Relaxed structures from a DFT study of a regular Si-O bond near the interface of orthorhombic Hf0.5Zr0.5O2(100) on amorphous SiO2

They can include metastable forms and reference structures, such as a clean host or a free molecule. Learned potentials proposed many of the starting structures, and made any amorphous part.

A reaction's end (H2Hf25O175Si37Zr25), relaxed in r2SCAN:
264
Lattice="11.3069 0 0 0.0483 11.343 0 0 0 25.8547" pbc="T T T"
O 11.191 10.267 0.027
O 6.741 1.062 0.152
O 2.876 5.998 0.16
O 4.947 7.642 0.215
O 7.269 8.831 0.24
O 9.314 1.887 0.29
O 0.348 6.774 0.306
O 4.874 4.105 0.403
O 2.451 10.912 0.36
Zr 2.429 1.84 0.945
Zr 9.119 4.121 0.947
Hf 1.094 4.967 0.942
Hf 3.562 9.291 1.045
Zr 11.305 8.601 1.181
Zr 4.652 5.835 1.292
Zr 6.843 10.685 1.261
Hf 10.473 0.609 1.433
Hf 5.918 2.773 1.361
Hf 8.239 7.394 1.391
O 8.808 10.735 1.73
O 4.261 1.583 1.761
O 10.926 3.68 1.821
O 6.606 6.188 1.846
O 1.871 8.438 1.873
O 7.701 3.316 2.43
O 2.041 3.412 2.434
O 5.326 10.08 2.386
O 0.951 1.087 2.452
O 8.911 5.607 2.572
O 4.173 7.912 2.642
O 9.924 7.922 2.55
O 6.493 1.018 2.742
O 3.228 5.583 2.674
O 11.049 10.232 2.68
O 0.717 6.118 2.926
O 5.301 4.018 3.005
O 7.495 8.676 2.95
O 3.019 10.718 3.017
O 9.799 1.613 3.107
Zr 4.603 0.504 3.611
Zr 0.278 2.852 3.615
Zr 7.074 5.114 3.648
Zr 2.441 7.328 3.617
Zr 9.284 9.694 3.717
Hf 5.661 8.591 3.948
Hf 7.96 1.813 4.019
Hf 3.444 4.077 4.028
Hf 10.324 6.299 4.009
Hf 1.267 10.883 3.977
O 3.505 1.986 4.446
O 10.345 4.237 4.504
O 5.829 6.53 4.453
O 1.256 8.791 4.493
O 8.108 11.099 4.518
O 0.52 1.283 5.025
O 9.589 8.091 5.049
O 5.081 10.338 5.016
O 7.31 3.559 5.063
O 2.768 5.817 5.139
O 1.695 3.557 5.237
O 8.487 5.831 5.199
O 3.951 8.086 5.242
O 6.203 1.299 5.343
O 10.73 10.381 5.272
O 4.699 4.251 5.723
O 0.197 6.513 5.721
O 6.977 8.809 5.658
O 2.486 11.085 5.706
O 9.182 2.013 5.757
Zr 2.317 1.803 6.289
Zr 9.129 4.084 6.291
Zr 4.594 6.354 6.284
Zr 0.098 8.629 6.274
Zr 6.877 10.89 6.286
Hf 10.381 0.63 6.613
Hf 8.143 7.427 6.575
Hf 3.661 9.682 6.598
Hf 5.878 2.883 6.672
Hf 1.386 5.137 6.677
O 6.461 6.213 7.078
O 1.943 8.559 7.136
O 4.153 1.741 7.174
O 10.974 3.964 7.156
O 8.698 10.835 7.176
O 0.842 1.126 7.595
O 9.912 7.954 7.639
O 5.413 10.248 7.638
O 7.648 3.436 7.728
O 3.179 5.658 7.726
O 8.81 5.689 7.812
O 4.297 7.993 7.831
O 11.057 10.216 7.836
O 6.547 1.165 7.998
O 2.014 3.397 7.962
O 7.537 8.576 8.306
O 9.784 1.744 8.427
O 5.253 3.942 8.45
O 0.786 6.256 8.361
O 3.078 10.822 8.372
Zr 6.98 5.224 8.907
Zr 2.547 7.435 8.906
Zr 9.246 9.729 8.898
Zr 4.747 0.669 8.961
Zr 0.188 2.883 8.96
Hf 10.218 6.424 9.172
Hf 5.716 8.749 9.243
Hf 1.238 10.816 9.157
Hf 7.958 1.932 9.363
Hf 3.434 4.069 9.376
O 5.706 6.643 9.582
O 1.222 8.762 9.663
O 10.313 4.339 9.805
O 3.543 1.982 10.014
O 8.321 11.281 9.999
O 0.664 1.211 10.108
O 9.616 8.149 10.239
O 5.186 10.499 10.227
O 2.766 5.854 10.33
O 7.303 3.702 10.422
O 8.457 5.97 10.351
O 10.737 10.375 10.383
O 3.941 8.234 10.499
O 6.217 1.47 10.663
O 1.622 3.566 10.672
O 7.002 8.966 10.931
O 11.301 6.51 11.02
O 4.643 4.292 11.101
O 2.309 10.837 11.149
O 9.181 2.218 11.161
Zr 4.699 6.459 11.439
Zr 2.184 1.546 11.537
Zr 9.05 4.31 11.502
Zr 0.115 8.636 11.457
Hf 9.976 0.403 11.681
Zr 6.74 10.966 11.691
Hf 1.286 5.313 11.836
Hf 8.123 7.528 11.883
O 6.511 6.212 11.973
Hf 5.926 3.067 12.086
O 1.859 8.098 12.236
Hf 3.376 9.416 12.273
O 10.891 4.039 12.513
O 0.252 1.487 12.603
O 8.451 11.14 12.632
O 9.864 8.171 12.886
O 3.246 5.69 13.011
O 8.803 5.812 13.011
O 10.983 10.307 12.956
O 3.45 1.102 13.053
O 4.695 7.811 13.074
O 5.125 10.438 13.054
O 6.043 1.336 13.184
O 7.417 3.832 13.237
H 3.864 4.832 13.208
Si 0.23 2.875 13.409
O 1.844 3.269 13.362
O 7.269 8.318 13.534
O 4.413 3.587 13.634
O 0.905 5.917 13.741
Si 4.771 0.525 13.802
Si 10.331 9.25 14.02
Si 7.716 5.231 14.097
O 2.693 9.811 14.128
Si 5.958 7.653 14.159
Si 2.315 6.083 14.443
Si 3.063 3.413 14.515
O 6.382 6.072 14.517
O 10.937 2.656 14.848
O 0.314 8.654 14.802
O 9.225 9.607 15.144
Si 1.871 8.914 15.164
O 2.767 4.801 15.318
O 2.598 7.434 15.254
O 4.761 0.622 15.438
O 8.559 5.043 15.476
O 2.818 2.235 15.573
O 5.522 8.347 15.559
H 4.678 8.078 15.929
O 0.346 0.279 15.961
Si 11.008 1.739 16.18
Si 4.105 1.743 16.429
O 9.497 7.357 16.454
O 9.471 1.508 16.617
O 5.01 3.105 16.557
Si 9.222 8.949 16.642
Si 9.338 5.767 16.7
O 1.801 9.554 16.669
O 10.732 4.978 16.981
Si 0.563 10.491 17.138
O 0.496 2.623 17.279
O 7.467 3.047 17.296
O 10.484 9.662 17.395
O 7.824 9.183 17.463
Si 6.016 3.563 17.745
O 3.709 1.304 17.937
Si 8.656 2.136 17.86
Si 11.029 3.805 18.078
O 6.066 5.143 18.125
O 8.609 5.561 18.113
O 0.89 11.318 18.493
O 8.02 0.927 18.708
O 9.696 3.076 18.686
Si 7.074 8.917 18.902
Si 7.303 5.799 18.994
O 5.561 2.745 19.062
O 5.459 9.078 19.196
O 0.612 4.352 19.283
O 7.274 7.371 19.28
Si 4.285 1.812 19.388
O 1.271 6.901 19.674
O 7.795 9.931 19.942
Si 8.435 0.044 19.993
Si 0.316 10.947 19.962
O 10.068 11.26 20.047
O 0.544 9.369 20.078
O 4.793 0.53 20.198
Si 1.133 5.428 20.339
O 3.294 2.618 20.403
O 7.44 5.042 20.408
O 3.08 8.724 20.402
Si 1.545 8.23 20.568
Si 4.686 8.784 20.616
O 2.598 5.057 20.876
O 0.988 0.433 21.128
O 5.051 4.366 21.191
O 7.987 0.849 21.294
O 5.188 7.422 21.341
Si 3.546 3.89 21.417
O 0.171 5.516 21.644
Si 6.558 4.594 21.683
O 5.049 9.902 21.737
Si 4.707 0.136 21.771
O 1.08 7.926 22.094
O 7.18 3.224 22.244
O 3.262 0.417 22.37
Si 7.242 1.635 22.454
Si 1.688 0.647 22.554
O 5.768 0.997 22.632
O 6.493 5.742 22.827
Si 0.456 6.605 22.821
Si 5.465 6.997 22.886
O 3.358 3.674 23.017
O 1.386 2.128 23.139
O 4.088 6.659 23.646
O 10.405 6.764 23.674
O 6.182 8.192 23.738
O 1.225 10.915 23.665
O 8.128 1.415 23.792
O 1.617 6.183 23.849
Si 2.499 2.846 24.122
Si 2.825 6.927 24.659
O 3.305 1.727 24.947
O 2.658 8.46 25.148
Si 5.887 8.665 25.239
Si 7.938 1.907 25.292
Si 10.196 6.44 25.264
Si 1.142 11.097 25.254
O 1.869 3.581 25.477
O 10.69 4.791 25.517
O 7.439 3.407 25.646
O 5.214 10.093 25.611
O 0.597 1.223 25.778
O 8.646 5.897 25.807
O 9.692 7.986 25.851

A reaction's end (H2Hf25O175Si37Zr25), relaxed in HSE06:
264
Lattice="11.3069 0 0 0.0483 11.343 0 0 0 25.8547" pbc="T T T"
O 9.696 7.98 0.021
O 11.209 10.247 0.051
O 6.747 1.064 0.181
O 2.891 5.997 0.158
O 4.965 7.643 0.236
O 9.317 1.888 0.284
O 0.358 6.784 0.318
O 7.275 8.848 0.254
O 4.907 4.138 0.406
O 2.457 10.919 0.378
Zr 2.41 1.83 0.964
Zr 9.119 4.125 0.959
Hf 1.102 4.977 0.966
Hf 3.564 9.293 1.063
Zr 11.296 8.59 1.21
Zr 4.65 5.838 1.308
Zr 6.835 10.688 1.288
Hf 10.462 0.601 1.44
Hf 5.913 2.784 1.368
Hf 8.228 7.397 1.405
O 4.24 1.62 1.787
O 10.913 3.714 1.847
O 8.792 10.75 1.752
O 6.592 6.208 1.876
O 1.863 8.46 1.886
O 7.686 3.329 2.433
O 2.014 3.404 2.446
O 5.314 10.091 2.405
O 0.929 1.091 2.459
O 8.887 5.613 2.589
O 9.902 7.932 2.565
O 6.471 1.024 2.75
O 3.191 5.586 2.652
O 4.155 7.915 2.66
O 11.027 10.231 2.693
O 0.701 6.158 2.933
O 5.289 4.059 2.997
O 7.484 8.702 2.954
O 3.013 10.75 3.029
O 9.791 1.632 3.102
Zr 4.588 0.512 3.619
Zr 0.252 2.85 3.621
Zr 2.421 7.331 3.62
Zr 7.058 5.121 3.656
Zr 9.266 9.698 3.728
Hf 7.948 1.816 4.023
Hf 3.425 4.084 4.02
Hf 10.303 6.304 4.021
Hf 5.649 8.596 3.964
Hf 1.256 10.884 3.986
O 3.514 1.999 4.466
O 10.347 4.251 4.521
O 5.838 6.544 4.476
O 1.257 8.8 4.504
O 8.108 11.109 4.531
O 0.513 1.286 5.026
O 5.069 10.349 5.026
O 7.3 3.565 5.056
O 2.756 5.822 5.117
O 9.572 8.099 5.056
O 1.683 3.555 5.23
O 8.476 5.83 5.222
O 6.202 1.299 5.344
O 3.951 8.085 5.26
O 10.721 10.38 5.273
O 9.179 2.035 5.747
O 4.692 4.274 5.706
O 0.191 6.543 5.711
O 6.972 8.832 5.662
O 2.484 11.101 5.707
Zr 2.306 1.806 6.284
Zr 9.108 4.086 6.298
Zr 4.574 6.352 6.283
Zr 0.075 8.635 6.273
Zr 6.857 10.894 6.289
Hf 10.362 0.637 6.612
Hf 8.117 7.435 6.592
Hf 3.649 9.686 6.61
Hf 5.856 2.888 6.663
Hf 1.359 5.144 6.659
O 6.423 6.256 7.116
O 1.921 8.583 7.132
O 4.13 1.766 7.187
O 10.943 3.994 7.165
O 8.674 10.855 7.179
O 0.824 1.143 7.59
O 9.886 7.97 7.638
O 5.402 10.251 7.65
O 7.625 3.446 7.713
O 3.14 5.676 7.685
O 8.771 5.702 7.84
O 11.028 10.229 7.828
O 1.982 3.409 7.935
O 4.274 7.989 7.857
O 6.513 1.176 7.984
O 0.748 6.291 8.332
O 7.515 8.596 8.316
O 9.77 1.775 8.407
O 5.245 3.989 8.41
O 3.066 10.84 8.358
Zr 0.173 2.895 8.944
Zr 6.949 5.229 8.909
Zr 2.497 7.445 8.877
Zr 9.22 9.745 8.889
Zr 4.736 0.653 8.957
Hf 1.22 10.835 9.145
Hf 10.198 6.441 9.184
Hf 7.933 1.934 9.347
Hf 3.426 4.054 9.344
Hf 5.7 8.729 9.281
O 5.74 6.642 9.704
O 1.204 8.786 9.653
O 10.323 4.377 9.813
O 3.536 1.989 9.976
O 8.296 11.29 9.969
O 0.627 1.229 10.099
O 2.735 5.838 10.247
O 9.581 8.167 10.233
O 5.155 10.487 10.246
O 7.311 3.714 10.4
O 8.398 5.983 10.402
O 10.713 10.392 10.367
O 3.873 8.214 10.494
O 6.196 1.473 10.636
O 1.608 3.558 10.621
O 4.672 4.318 11.039
O 11.319 6.571 11.002
O 6.998 8.984 10.954
O 9.183 2.229 11.117
O 2.295 10.884 11.092
Zr 4.501 6.431 11.432
Zr 0.099 8.672 11.437
Zr 2.179 1.571 11.497
Zr 9.054 4.295 11.479
Hf 9.99 0.435 11.665
Zr 6.733 10.993 11.685
Hf 1.243 5.286 11.831
Hf 8.155 7.563 11.881
Hf 5.92 3.078 12.107
O 6.354 6.395 12.258
O 1.799 8.281 12.279
Hf 3.369 9.496 12.257
O 10.878 4.018 12.509
O 0.285 1.511 12.605
O 8.45 11.164 12.589
O 3.011 5.853 12.813
O 9.851 8.218 12.875
O 10.954 10.355 12.946
O 3.459 1.084 12.968
O 8.813 5.813 12.972
O 4.599 7.819 13.041
O 6.075 1.306 13.141
O 5.134 10.449 13.069
O 7.518 3.794 13.199
O 1.895 3.338 13.276
Si 0.292 2.9 13.407
O 4.553 3.481 13.582
O 7.268 8.291 13.571
Si 4.768 0.558 13.772
O 0.799 5.91 13.762
Si 6.027 7.303 13.752
Si 10.313 9.301 14.007
Si 7.867 5.138 14.121
O 2.705 9.909 14.135
Si 2.276 6.168 14.283
Si 3.177 3.568 14.373
O 6.55 5.948 14.624
O 0.296 8.727 14.791
O 11.047 2.697 14.863
O 2.587 7.512 15.146
Si 1.853 8.995 15.123
O 9.208 9.622 15.141
O 2.915 4.961 15.159
O 4.733 0.71 15.402
H 4.286 7.806 15.377
O 5.272 7.835 15.408
O 2.862 2.427 15.482
O 8.772 4.975 15.457
O 0.347 0.31 15.988
H 5.556 7.218 16.093
Si 11.056 1.788 16.194
Si 4.095 1.874 16.361
O 9.529 7.362 16.441
O 5.065 3.182 16.532
O 9.504 1.608 16.6
Si 9.23 8.949 16.627
Si 9.433 5.773 16.709
O 1.787 9.574 16.654
O 10.829 5.039 17.082
Si 0.556 10.506 17.144
O 0.54 2.644 17.314
O 7.494 3.092 17.344
O 7.809 9.142 17.437
O 10.471 9.681 17.39
Si 6.033 3.606 17.75
O 3.669 1.438 17.869
Si 8.701 2.188 17.869
Si 11.094 3.821 18.13
O 6.09 5.195 18.124
O 8.621 5.581 18.079
O 0.884 11.319 18.506
O 8.096 0.956 18.702
O 9.739 3.115 18.708
Si 7.1 8.921 18.906
O 5.541 2.79 19.049
Si 7.345 5.817 18.997
O 5.481 9.048 19.179
Si 4.243 1.875 19.339
O 7.333 7.385 19.306
O 0.677 4.319 19.354
O 1.29 6.888 19.689
O 7.801 9.97 19.911
Si 8.468 0.068 19.994
Si 0.334 10.935 19.977
O 4.704 0.555 20.122
O 0.574 9.36 20.062
O 10.087 11.232 20.088
O 3.29 2.672 20.395
O 7.455 5.048 20.402
Si 1.171 5.429 20.383
O 3.099 8.708 20.401
Si 1.562 8.222 20.57
Si 4.702 8.793 20.606
O 2.64 5.1 20.931
O 1 0.413 21.15
O 5.08 4.353 21.244
O 8.018 0.878 21.289
Si 3.565 3.904 21.447
O 5.211 7.455 21.36
Si 4.69 0.177 21.701
Si 6.591 4.614 21.696
O 0.194 5.524 21.673
O 5.068 9.952 21.676
O 1.077 7.94 22.092
O 7.242 3.257 22.254
O 3.271 0.427 22.369
Si 7.252 1.663 22.436
O 5.758 1.063 22.524
Si 1.698 0.639 22.574
O 6.53 5.779 22.821
Si 0.467 6.625 22.839
Si 5.487 7.021 22.899
O 3.347 3.659 23.036
O 1.384 2.113 23.163
O 4.117 6.666 23.659
O 10.419 6.77 23.696
O 1.247 10.905 23.686
O 8.082 1.402 23.801
O 6.184 8.22 23.756
O 1.639 6.222 23.855
Si 2.49 2.838 24.146
Si 2.853 6.938 24.671
O 3.295 1.729 24.977
O 2.696 8.466 25.164
Si 7.934 1.905 25.302
Si 10.204 6.443 25.287
Si 5.893 8.674 25.262
Si 1.149 11.087 25.273
O 1.862 3.572 25.503
O 10.691 4.802 25.544
O 5.222 10.098 25.646
O 7.448 3.405 25.658
O 0.592 1.207 25.791
O 8.653 5.896 25.831

A reaction's end (H2Hf25O175Si37Zr25), relaxed in HSE06:
264
Lattice="11.3069 0 0 0.0483 11.343 0 0 0 25.8547" pbc="T T T"
O 9.706 7.967 0.026
O 11.221 10.229 0.049
O 2.901 5.989 0.145
O 6.753 1.058 0.169
O 4.985 7.626 0.232
O 9.323 1.887 0.3
O 0.373 6.772 0.311
O 7.29 8.835 0.257
O 4.908 4.126 0.411
O 2.465 10.906 0.384
Zr 2.417 1.815 0.965
Zr 9.131 4.118 0.965
Hf 1.116 4.967 0.965
Hf 3.58 9.283 1.06
Zr 11.307 8.574 1.211
Zr 4.655 5.832 1.305
Zr 6.841 10.682 1.277
Hf 10.469 0.584 1.436
Hf 5.918 2.775 1.368
Hf 8.236 7.383 1.407
O 8.797 10.733 1.745
O 4.247 1.609 1.79
O 10.925 3.704 1.849
O 6.597 6.191 1.885
O 1.88 8.443 1.879
O 7.69 3.32 2.442
O 2.02 3.386 2.448
O 5.328 10.077 2.404
O 0.934 1.075 2.456
O 3.191 5.568 2.646
O 8.893 5.598 2.591
O 4.172 7.89 2.649
O 9.911 7.917 2.565
O 6.483 1.009 2.729
O 11.034 10.216 2.685
O 0.705 6.144 2.929
O 5.293 4.04 3.006
O 7.493 8.677 2.96
O 3.025 10.731 3.029
O 9.796 1.616 3.098
Zr 4.604 0.504 3.616
Zr 0.256 2.832 3.619
Zr 2.433 7.317 3.614
Zr 7.063 5.105 3.659
Zr 9.271 9.683 3.721
Hf 7.949 1.806 4.012
Hf 3.427 4.061 4.018
Hf 10.31 6.287 4.02
Hf 5.657 8.58 3.962
Hf 1.265 10.866 3.977
O 3.507 1.977 4.462
O 10.344 4.23 4.52
O 5.845 6.524 4.495
O 1.254 8.779 4.489
O 8.104 11.097 4.519
O 0.515 1.265 5.021
O 9.574 8.08 5.049
O 5.075 10.332 5.029
O 7.297 3.55 5.071
O 2.76 5.801 5.117
O 1.684 3.533 5.23
O 8.474 5.808 5.223
O 3.943 8.067 5.234
O 6.174 1.294 5.295
O 10.722 10.36 5.255
O 9.168 2.014 5.736
O 4.683 4.249 5.715
O 0.196 6.519 5.707
O 6.968 8.81 5.661
O 2.488 11.075 5.701
Zr 2.306 1.778 6.282
Zr 9.109 4.062 6.292
Zr 4.567 6.335 6.273
Zr 0.076 8.617 6.254
Zr 6.861 10.897 6.271
Hf 10.358 0.616 6.601
Hf 8.112 7.419 6.589
Hf 3.662 9.666 6.602
Hf 5.851 2.862 6.659
Hf 1.36 5.114 6.656
O 1.936 8.545 7.108
O 4.133 1.747 7.191
O 10.938 3.977 7.151
O 6.408 6.229 7.162
O 8.684 10.807 7.153
O 0.824 1.113 7.578
O 9.895 7.939 7.615
O 3.139 5.644 7.704
O 5.421 10.225 7.66
O 7.613 3.44 7.753
O 8.769 5.676 7.833
O 4.316 7.936 7.81
O 11.042 10.201 7.805
O 6.544 1.142 7.879
O 1.954 3.38 7.938
O 0.748 6.257 8.327
O 7.531 8.553 8.306
O 3.068 10.785 8.339
O 9.755 1.761 8.36
O 5.233 3.967 8.448
Zr 2.497 7.433 8.832
Zr 4.77 0.617 8.948
Zr 0.132 2.857 8.931
Zr 6.958 5.197 8.903
Zr 9.239 9.718 8.868
Hf 1.23 10.812 9.133
Hf 10.21 6.42 9.154
Hf 5.7 8.711 9.271
Hf 7.89 1.924 9.351
Hf 3.392 3.983 9.354
O 1.188 8.752 9.621
O 10.301 4.367 9.786
O 3.488 1.927 9.935
O 5.827 6.638 9.863
O 8.4 11.296 9.948
O 0.605 1.2 10.075
O 9.648 8.154 10.202
O 2.679 5.83 10.306
O 3.826 8.193 10.336
O 5.09 10.397 10.261
O 10.742 10.358 10.349
O 6.205 1.291 10.412
O 8.381 5.99 10.387
O 7.216 3.726 10.516
O 1.584 3.53 10.653
O 7.096 9.03 10.885
O 9.194 2.238 11.035
O 11.29 6.54 11.005
O 4.518 4.267 11.084
O 2.29 10.851 11.103
Zr 4.431 6.448 11.344
Zr 0.169 8.668 11.427
Zr 2.157 1.525 11.485
Zr 9.032 4.279 11.451
Hf 9.949 0.42 11.596
Zr 6.725 11.002 11.591
Hf 1.196 5.273 11.833
Hf 8.274 7.592 11.823
O 1.879 8.179 12.212
Hf 3.457 9.442 12.268
Hf 5.873 3.563 12.425
O 10.844 4.021 12.485
O 0.235 1.505 12.557
O 8.403 11.212 12.573
O 5.853 5.722 12.686
O 4.738 7.879 12.733
O 8.842 5.854 12.878
O 9.871 8.259 12.858
O 10.942 10.39 12.902
O 3.368 1.176 13.043
O 5.939 1.633 13.043
O 5.171 10.622 13.019
O 3.072 5.794 13.056
O 7.749 3.785 13.341
H 3.718 5.046 13.307
Si 0.196 2.867 13.384
O 1.785 3.331 13.373
O 7.154 7.994 13.368
Si 4.768 0.72 13.715
O 0.736 5.975 13.691
O 4.32 3.725 13.804
Si 5.971 7.003 13.863
Si 10.302 9.37 13.988
O 2.759 9.792 14.121
Si 8.166 5.152 14.198
Si 2.095 6.156 14.481
Si 2.927 3.506 14.583
O 10.908 2.68 14.822
O 6.942 5.943 14.833
O 0.279 8.851 14.792
O 4.952 7.31 15.101
O 9.148 9.626 15.094
Si 1.85 9.004 15.172
O 2.324 7.462 15.333
O 4.796 0.794 15.357
O 2.531 4.87 15.359
O 9.228 5.004 15.408
O 2.775 2.307 15.624
H 5.228 6.872 15.909
O 0.323 0.381 15.967
Si 10.984 1.832 16.187
Si 4.111 1.833 16.41
O 9.598 7.441 16.49
O 9.458 1.609 16.643
O 4.994 3.201 16.575
Si 9.212 9.012 16.612
O 1.782 9.677 16.66
Si 9.558 5.855 16.752
Si 0.534 10.589 17.129
O 0.481 2.73 17.259
O 7.462 3.111 17.328
O 10.937 5.216 17.311
O 7.786 9.186 17.41
O 10.432 9.791 17.355
Si 6.005 3.625 17.762
O 3.744 1.349 17.913
Si 8.674 2.234 17.899
O 8.551 5.583 17.964
O 6.039 5.205 18.144
Si 11.11 3.864 18.191
O 0.801 0.056 18.498
O 9.717 3.184 18.708
O 8.095 1.017 18.768
Si 7.088 8.933 18.88
Si 7.33 5.834 18.951
O 5.566 2.786 19.066
O 5.476 9.049 19.189
O 7.352 7.399 19.268
Si 4.295 1.845 19.376
O 0.724 4.215 19.445
O 1.303 6.842 19.697
O 7.796 9.977 19.885
Si 8.476 0.062 20.008
O 0.627 9.354 19.963
Si 0.344 10.929 19.961
O 10.093 11.194 20.104
O 4.782 0.546 20.171
O 3.324 2.645 20.412
O 7.472 5.06 20.359
Si 1.199 5.391 20.416
O 3.11 8.669 20.426
Si 1.563 8.203 20.542
Si 4.712 8.775 20.618
O 2.67 5.085 20.967
O 1.018 0.373 21.153
O 5.106 4.343 21.244
O 8.039 0.82 21.337
O 5.243 7.435 21.358
Si 3.598 3.883 21.46
Si 4.725 0.154 21.743
Si 6.627 4.607 21.662
O 0.209 5.51 21.693
O 5.073 9.923 21.706
O 1.019 7.963 22.055
O 7.274 3.238 22.201
O 3.292 0.417 22.377
Si 7.275 1.652 22.447
Si 1.717 0.619 22.574
O 5.786 1.042 22.579
O 6.571 5.76 22.802
Si 0.465 6.641 22.831
Si 5.522 6.997 22.894
O 3.382 3.633 23.05
O 1.404 2.096 23.159
O 4.152 6.645 23.66
O 10.422 6.765 23.7
O 1.265 10.889 23.689
O 8.118 1.43 23.809
O 1.659 6.262 23.83
O 6.216 8.195 23.757
Si 2.506 2.819 24.148
Si 2.882 6.936 24.66
O 3.304 1.708 24.985
O 2.733 8.463 25.157
Si 7.945 1.908 25.311
Si 10.214 6.432 25.287
Si 5.912 8.657 25.258
Si 1.16 11.072 25.274
O 1.873 3.558 25.501
O 10.702 4.792 25.547
O 5.24 10.082 25.639
O 7.453 3.404 25.672
O 0.598 1.192 25.789
O 8.663 5.885 25.833
